Relaxed structures: P63/mmc BaAgSb(0001) on F-43m GaSb(111)B

6 cells of BaAgSb(0001) on 8 of GaSb(111)B, with [01-10] along [10-1]; the film is strained by +3.0% and +3.0% in the plane and −2.3% along its normal. The learned potential PET-MAD placed the film on the substrate, for up to three pairs of terminations. DFT then relaxed up to 6 Å on each side of the interface, with the rest of the substrate held and the rest of the film rigid, and the same atoms of each slab alone.

The interface (30 Ag, 30 Ba, 56 Ga and 86 Sb atoms), relaxed in r2SCAN+rVV10:
202
Lattice="8.6404 0 0 0 14.9657 0 0 0 60.48" pbc="T T F"
Sb 4.318 0.326 7.418
Ga 8.636 2.682 7.369
Sb 2.438 3.577 7.411
Sb 6.2 3.583 7.413
Ga 1.987 6.137 7.369
Ga 6.646 6.14 7.37
Sb 8.639 7.809 7.418
Ga 4.316 10.165 7.369
Sb 1.88 11.066 7.413
Sb 6.758 11.06 7.411
Ga 2.326 13.623 7.37
Ga 6.307 13.62 7.369
Sb 4.317 7.48 7.506
Sb 8.637 14.963 7.506
Ga 4.323 0.011 10.089
Ga 2.167 3.743 10.085
Ga 6.475 3.743 10.085
Ga 0.003 7.494 10.089
Ga 2.155 11.226 10.085
Ga 6.487 11.226 10.085
Ga 0.002 0.004 10.192
Ga 4.323 7.487 10.192
Sb 2.172 1.258 11.04
Sb 6.473 1.259 11.04
Sb 0.001 4.994 11.009
Sb 4.321 4.982 11.039
Sb 2.153 8.742 11.04
Sb 6.492 8.741 11.04
Sb 0 12.464 11.039
Sb 4.321 12.476 11.009
Ga 2.16 1.247 13.669
Ga 6.48 1.247 13.669
Ga 0 4.989 13.669
Ga 4.32 4.989 13.669
Ga 2.16 8.73 13.669
Ga 6.48 8.73 13.669
Ga 0 12.471 13.669
Ga 4.32 12.471 13.669
Sb 0 2.494 14.551
Sb 4.32 2.494 14.551
Sb 2.16 6.236 14.551
Sb 6.48 6.236 14.551
Sb 0 9.977 14.551
Sb 4.32 9.977 14.551
Sb 2.16 13.719 14.551
Sb 6.48 13.719 14.551
Ga 0 2.494 17.197
Ga 4.32 2.494 17.197
Ga 2.16 6.236 17.197
Ga 6.48 6.236 17.197
Ga 0 9.977 17.197
Ga 4.32 9.977 17.197
Ga 2.16 13.719 17.197
Ga 6.48 13.719 17.197
Sb 0 0 18.078
Sb 4.32 0 18.078
Sb 2.16 3.741 18.078
Sb 6.48 3.741 18.078
Sb 0 7.483 18.078
Sb 4.32 7.483 18.078
Sb 2.16 11.224 18.078
Sb 6.48 11.224 18.078
Ga 0 0 20.724
Ga 4.32 0 20.724
Ga 2.16 3.741 20.724
Ga 6.48 3.741 20.724
Ga 0 7.483 20.724
Ga 4.32 7.483 20.724
Ga 2.16 11.224 20.724
Ga 6.48 11.224 20.724
Sb 2.16 1.247 21.606
Sb 6.48 1.247 21.606
Sb 0 4.989 21.606
Sb 4.32 4.989 21.606
Sb 2.16 8.73 21.606
Sb 6.48 8.73 21.606
Sb 0 12.471 21.606
Sb 4.32 12.471 21.606
Ga 2.16 1.247 24.252
Ga 6.48 1.247 24.252
Ga 0 4.989 24.252
Ga 4.32 4.989 24.252
Ga 2.16 8.73 24.252
Ga 6.48 8.73 24.252
Ga 0 12.471 24.252
Ga 4.32 12.471 24.252
Sb 4.323 9.97 25.027
Sb 2.157 6.242 25.088
Sb 2.156 13.722 25.089
Sb 6.48 13.73 25.073
Sb 4.327 2.47 25.23
Sb 8.633 2.499 25.193
Sb 6.473 6.217 25.159
Sb 0.004 10.002 25.194
Ga 4.362 9.79 27.608
Ga 2.138 6.411 27.688
Ga 2.133 13.76 27.712
Ga 6.453 13.79 27.685
Ga 6.396 6.245 27.821
Ga 0.074 2.508 27.878
Ga 0.029 9.894 27.881
Ga 4.268 2.493 27.954
Sb 2.385 11.243 28.593
Sb 6.347 11.277 28.551
Sb 2.179 3.94 28.764
Sb 4.314 7.496 28.839
Sb 8.528 7.455 28.792
Sb 8.598 14.92 28.768
Sb 6.477 3.716 28.858
Sb 4.292 14.794 28.866
Ga 4.457 12.186 30.455
Ba 0.084 12.029 30.927
Ba 1.922 1.561 31.069
Ba 1.993 6.69 31.247
Ga 6.529 3.559 31.593
Ag 4.075 4.33 32.848
Sb 0.145 4.23 33.019
Ag 7.673 1.589 33.137
Sb 4.85 1.737 33.08
Ag 7.507 6.901 33.051
Sb 4.758 11.795 33.11
Ag 3.269 9.347 33.192
Ag 3.266 14.149 33.224
Sb 0.419 9.292 33.34
Sb 4.726 6.877 33.437
Sb 0.477 14.261 33.574
Ag 7.532 11.733 33.783
Ba 6.164 9.205 35.447
Ba 1.874 1.889 35.456
Ba 6.194 4.338 35.489
Ba 1.82 6.799 35.459
Ba 1.915 11.737 35.484
Ba 6.147 14.339 35.475
Ag 4.74 1.814 37.703
Sb 7.62 1.814 37.703
Ag 0.419 4.309 37.703
Sb 3.3 4.309 37.703
Ag 4.74 6.803 37.703
Sb 7.62 6.803 37.703
Ag 0.419 9.297 37.703
Sb 3.3 9.297 37.703
Ag 4.74 11.791 37.703
Sb 7.62 11.791 37.703
Ag 0.419 14.286 37.703
Sb 3.3 14.286 37.703
Ba 1.86 1.814 39.952
Ba 6.18 4.309 39.952
Ba 1.86 6.803 39.952
Ba 6.18 9.297 39.952
Ba 1.86 11.791 39.952
Ba 6.18 14.286 39.952
Sb 4.74 1.814 42.201
Ag 7.62 1.814 42.201
Sb 0.419 4.309 42.201
Ag 3.3 4.309 42.201
Sb 4.74 6.803 42.201
Ag 7.62 6.803 42.201
Sb 0.419 9.297 42.201
Ag 3.3 9.297 42.201
Sb 4.74 11.791 42.201
Ag 7.62 11.791 42.201
Sb 0.419 14.286 42.201
Ag 3.3 14.286 42.201
Ba 1.86 1.814 44.45
Ba 6.18 4.309 44.45
Ba 1.86 6.803 44.45
Ba 6.18 9.297 44.45
Ba 1.86 11.791 44.45
Ba 6.18 14.286 44.45
Ag 4.74 1.814 46.699
Sb 7.62 1.814 46.699
Ag 0.419 4.309 46.699
Sb 3.3 4.309 46.699
Ag 4.74 6.803 46.699
Sb 7.62 6.803 46.699
Ag 0.419 9.297 46.699
Sb 3.3 9.297 46.699
Ag 4.74 11.791 46.699
Sb 7.62 11.791 46.699
Ag 0.419 14.286 46.699
Sb 3.3 14.286 46.699
Ba 6.154 4.31 48.914
Ba 6.154 9.299 48.914
Ba 6.154 14.287 48.914
Ba 1.887 1.819 49.008
Ba 1.887 6.807 49.008
Ba 1.887 11.796 49.008
Ag 7.687 1.819 51.038
Ag 7.687 6.807 51.038
Ag 7.687 11.796 51.038
Sb 0.405 4.315 51.126
Sb 0.405 9.303 51.126
Sb 0.405 14.292 51.126
Sb 4.749 1.818 51.335
Ag 3.214 4.31 51.286
Sb 4.749 6.807 51.335
Ag 3.214 9.299 51.286
Sb 4.749 11.795 51.335
Ag 3.214 14.287 51.286
Ba 6.303 4.312 53.052
Ba 6.303 9.301 53.052
Ba 6.303 14.29 53.052

The strained slab of P63/mmc BaAgSb(0001) alone (30 Ag, 30 Ba and 30 Sb atoms), relaxed in r2SCAN+rVV10:
90
Lattice="8.6404 0 0 0 14.9657 0 0 0 35.84" pbc="T T F"
Ba 1.948 1.79 7.111
Ba 1.95 6.779 7.112
Ba 1.949 11.766 7.111
Ag 7.535 1.788 8.844
Sb 0.4 4.284 8.8
Ag 7.535 6.778 8.845
Sb 0.4 9.272 8.8
Ag 7.533 11.766 8.844
Sb 0.4 14.261 8.799
Sb 4.714 1.789 9.004
Sb 4.715 6.778 9.006
Sb 4.713 11.766 9.007
Ag 3.339 4.284 9.071
Ag 3.338 9.272 9.073
Ag 3.338 14.261 9.071
Ba 6.191 4.284 11.113
Ba 6.191 9.273 11.114
Ba 6.19 14.261 11.114
Ba 1.83 1.79 11.232
Ba 1.83 6.778 11.232
Ba 1.831 11.767 11.232
Ag 4.724 1.788 13.423
Sb 7.605 1.788 13.423
Ag 0.404 4.282 13.423
Sb 3.284 4.282 13.423
Ag 4.724 6.777 13.423
Sb 7.605 6.777 13.423
Ag 0.404 9.271 13.423
Sb 3.284 9.271 13.423
Ag 4.724 11.765 13.423
Sb 7.605 11.765 13.423
Ag 0.404 14.26 13.423
Sb 3.284 14.26 13.423
Ba 1.844 1.788 15.672
Ba 6.165 4.282 15.672
Ba 1.844 6.777 15.672
Ba 6.165 9.271 15.672
Ba 1.844 11.765 15.672
Ba 6.165 14.26 15.672
Sb 4.724 1.788 17.921
Ag 7.605 1.788 17.921
Sb 0.404 4.282 17.921
Ag 3.284 4.282 17.921
Sb 4.724 6.777 17.921
Ag 7.605 6.777 17.921
Sb 0.404 9.271 17.921
Ag 3.284 9.271 17.921
Sb 4.724 11.765 17.921
Ag 7.605 11.765 17.921
Sb 0.404 14.26 17.921
Ag 3.284 14.26 17.921
Ba 1.844 1.788 20.17
Ba 6.165 4.282 20.17
Ba 1.844 6.777 20.17
Ba 6.165 9.271 20.17
Ba 1.844 11.765 20.17
Ba 6.165 14.26 20.17
Ag 4.724 1.788 22.419
Sb 7.605 1.788 22.419
Ag 0.404 4.282 22.419
Sb 3.284 4.282 22.419
Ag 4.724 6.777 22.419
Sb 7.605 6.777 22.419
Ag 0.404 9.271 22.419
Sb 3.284 9.271 22.419
Ag 4.724 11.765 22.419
Sb 7.605 11.765 22.419
Ag 0.404 14.26 22.419
Sb 3.284 14.26 22.419
Ba 6.139 4.284 24.634
Ba 6.139 9.273 24.634
Ba 6.139 14.261 24.634
Ba 1.872 1.793 24.728
Ba 1.872 6.781 24.728
Ba 1.872 11.77 24.728
Ag 7.671 1.792 26.758
Sb 0.39 4.288 26.846
Ag 7.671 6.781 26.758
Sb 0.39 9.277 26.846
Ag 7.671 11.77 26.758
Sb 0.39 14.266 26.846
Ag 3.199 4.284 27.006
Ag 3.199 9.273 27.006
Ag 3.199 14.261 27.006
Sb 4.734 1.792 27.055
Sb 4.734 6.781 27.055
Sb 4.734 11.769 27.055
Ba 6.287 4.286 28.772
Ba 6.287 9.275 28.772
Ba 6.287 14.264 28.772

The interface (30 Ag, 30 Ba, 56 Ga and 86 Sb atoms), relaxed in r2SCAN+rVV10:
202
Lattice="8.6404 0 0 0 14.9657 0 0 0 64" pbc="T T F"
Sb 6.478 1.236 7.697
Sb 2.157 8.718 7.697
Ga 4.654 0.198 9.599
Ga 8.288 0.194 9.605
Ga 6.475 3.336 9.598
Ga 0.333 7.681 9.599
Ga 3.968 7.677 9.605
Ga 2.155 10.819 9.598
Ga 2.153 3.743 10.146
Ga 6.474 11.226 10.146
Sb 2.151 1.15 10.349
Sb 4.403 5.038 10.349
Sb 8.547 5.038 10.347
Sb 6.471 8.633 10.349
Sb 0.083 12.521 10.349
Sb 4.227 12.521 10.347
Sb 6.47 1.244 11.171
Sb 2.15 8.727 11.171
Ga 2.161 1.214 13.111
Ga 4.349 5.005 13.114
Ga 8.612 5.005 13.111
Ga 6.481 8.697 13.111
Ga 0.028 12.488 13.114
Ga 4.292 12.488 13.111
Ga 6.483 1.248 13.69
Ga 2.163 8.73 13.69
Sb 0 2.494 14.126
Sb 4.32 2.494 14.126
Sb 2.16 6.236 14.126
Sb 6.48 6.236 14.126
Sb 0 9.977 14.126
Sb 4.32 9.977 14.126
Sb 2.16 13.719 14.126
Sb 6.48 13.719 14.126
Ga 0 2.494 16.772
Ga 4.32 2.494 16.772
Ga 2.16 6.236 16.772
Ga 6.48 6.236 16.772
Ga 0 9.977 16.772
Ga 4.32 9.977 16.772
Ga 2.16 13.719 16.772
Ga 6.48 13.719 16.772
Sb 0 0 17.654
Sb 4.32 0 17.654
Sb 2.16 3.741 17.654
Sb 6.48 3.741 17.654
Sb 0 7.483 17.654
Sb 4.32 7.483 17.654
Sb 2.16 11.224 17.654
Sb 6.48 11.224 17.654
Ga 0 0 20.299
Ga 4.32 0 20.299
Ga 2.16 3.741 20.299
Ga 6.48 3.741 20.299
Ga 0 7.483 20.299
Ga 4.32 7.483 20.299
Ga 2.16 11.224 20.299
Ga 6.48 11.224 20.299
Sb 2.16 1.247 21.181
Sb 6.48 1.247 21.181
Sb 0 4.989 21.181
Sb 4.32 4.989 21.181
Sb 2.16 8.73 21.181
Sb 6.48 8.73 21.181
Sb 0 12.471 21.181
Sb 4.32 12.471 21.181
Ga 2.16 1.247 23.827
Ga 6.48 1.247 23.827
Ga 0 4.989 23.827
Ga 4.32 4.989 23.827
Ga 2.16 8.73 23.827
Ga 6.48 8.73 23.827
Ga 0 12.471 23.827
Ga 4.32 12.471 23.827
Sb 0 2.494 24.709
Sb 4.32 2.494 24.709
Sb 2.16 6.236 24.709
Sb 6.48 6.236 24.709
Sb 0 9.977 24.709
Sb 4.32 9.977 24.709
Sb 2.16 13.719 24.709
Sb 6.48 13.719 24.709
Ga 6.471 13.756 27.322
Ga 4.34 2.497 27.364
Ga 8.607 2.497 27.362
Ga 2.159 6.248 27.363
Ga 6.484 6.202 27.356
Ga 4.345 10.026 27.375
Ga 8.625 10.049 27.376
Ga 2.185 13.771 27.377
Sb 8.624 0.017 28.25
Sb 2.151 3.728 28.221
Sb 4.351 7.501 28.208
Sb 8.614 7.521 28.196
Sb 2.174 11.269 28.177
Sb 4.357 0.036 28.316
Sb 6.472 3.737 28.267
Sb 6.477 11.301 28.311
Ga 0.516 7.151 30.734
Ga 2.143 4.419 30.754
Ga 3.851 7.126 30.76
Ga 2.202 11.422 30.773
Ga 6.472 12.16 30.831
Ga 5.159 14.64 30.829
Ga 7.87 14.671 30.752
Ga 6.445 3.618 30.901
Sb 2.192 8.868 31.767
Sb 4.393 4.909 32.044
Sb 8.503 4.934 31.974
Sb 0.136 12.554 32.038
Sb 4.212 12.535 32.141
Sb 6.548 1.405 32.347
Ba 1.734 1.087 33.931
Ba 2.017 6.359 34.301
Ba 2.004 11.106 34.472
Ag 7.499 1.261 36.068
Sb 0.427 3.711 36.238
Sb 4.662 1.256 36.298
Ag 3.271 3.721 36.326
Ag 7.557 6.225 36.256
Ag 7.559 11.239 36.319
Sb 0.419 13.758 36.349
Ag 3.283 13.745 36.406
Sb 4.741 6.22 36.529
Sb 0.418 8.714 36.469
Ag 3.308 8.721 36.609
Sb 4.746 11.24 36.612
Ba 6.193 3.705 38.512
Ba 6.192 13.786 38.541
Ba 1.823 1.272 38.591
Ba 6.212 8.725 38.603
Ba 1.82 6.195 38.652
Ba 1.814 11.267 38.687
Ag 4.722 1.256 40.873
Sb 7.602 1.256 40.873
Ag 0.402 3.751 40.873
Sb 3.282 3.751 40.873
Ag 4.722 6.245 40.873
Sb 7.602 6.245 40.873
Ag 0.402 8.739 40.873
Sb 3.282 8.739 40.873
Ag 4.722 11.234 40.873
Sb 7.602 11.234 40.873
Ag 0.402 13.728 40.873
Sb 3.282 13.728 40.873
Ba 1.842 1.256 43.123
Ba 6.162 3.751 43.123
Ba 1.842 6.245 43.123
Ba 6.162 8.739 43.123
Ba 1.842 11.234 43.123
Ba 6.162 13.728 43.123
Sb 4.722 1.256 45.371
Ag 7.602 1.256 45.371
Sb 0.402 3.751 45.371
Ag 3.282 3.751 45.371
Sb 4.722 6.245 45.371
Ag 7.602 6.245 45.371
Sb 0.402 8.739 45.371
Ag 3.282 8.739 45.371
Sb 4.722 11.234 45.371
Ag 7.602 11.234 45.371
Sb 0.402 13.728 45.371
Ag 3.282 13.728 45.371
Ba 1.842 1.256 47.62
Ba 6.162 3.751 47.62
Ba 1.842 6.245 47.62
Ba 6.162 8.739 47.62
Ba 1.842 11.234 47.62
Ba 6.162 13.728 47.62
Ag 4.722 1.256 49.869
Sb 7.602 1.256 49.869
Ag 0.402 3.751 49.869
Sb 3.282 3.751 49.869
Ag 4.722 6.245 49.869
Sb 7.602 6.245 49.869
Ag 0.402 8.739 49.869
Sb 3.282 8.739 49.869
Ag 4.722 11.234 49.869
Sb 7.602 11.234 49.869
Ag 0.402 13.728 49.869
Sb 3.282 13.728 49.869
Ba 6.136 3.752 52.085
Ba 6.136 8.741 52.085
Ba 6.136 13.729 52.085
Ba 1.869 1.261 52.178
Ba 1.869 6.25 52.178
Ba 1.869 11.238 52.178
Ag 7.669 1.261 54.208
Ag 7.669 6.249 54.208
Ag 7.669 11.238 54.208
Sb 0.387 3.757 54.296
Sb 0.387 8.745 54.296
Sb 0.387 13.734 54.296
Sb 4.731 1.26 54.505
Ag 3.196 3.753 54.457
Sb 4.731 6.249 54.505
Ag 3.196 8.741 54.457
Sb 4.731 11.238 54.505
Ag 3.196 13.73 54.457
Ba 6.285 3.755 56.222
Ba 6.285 8.743 56.222
Ba 6.285 13.732 56.222
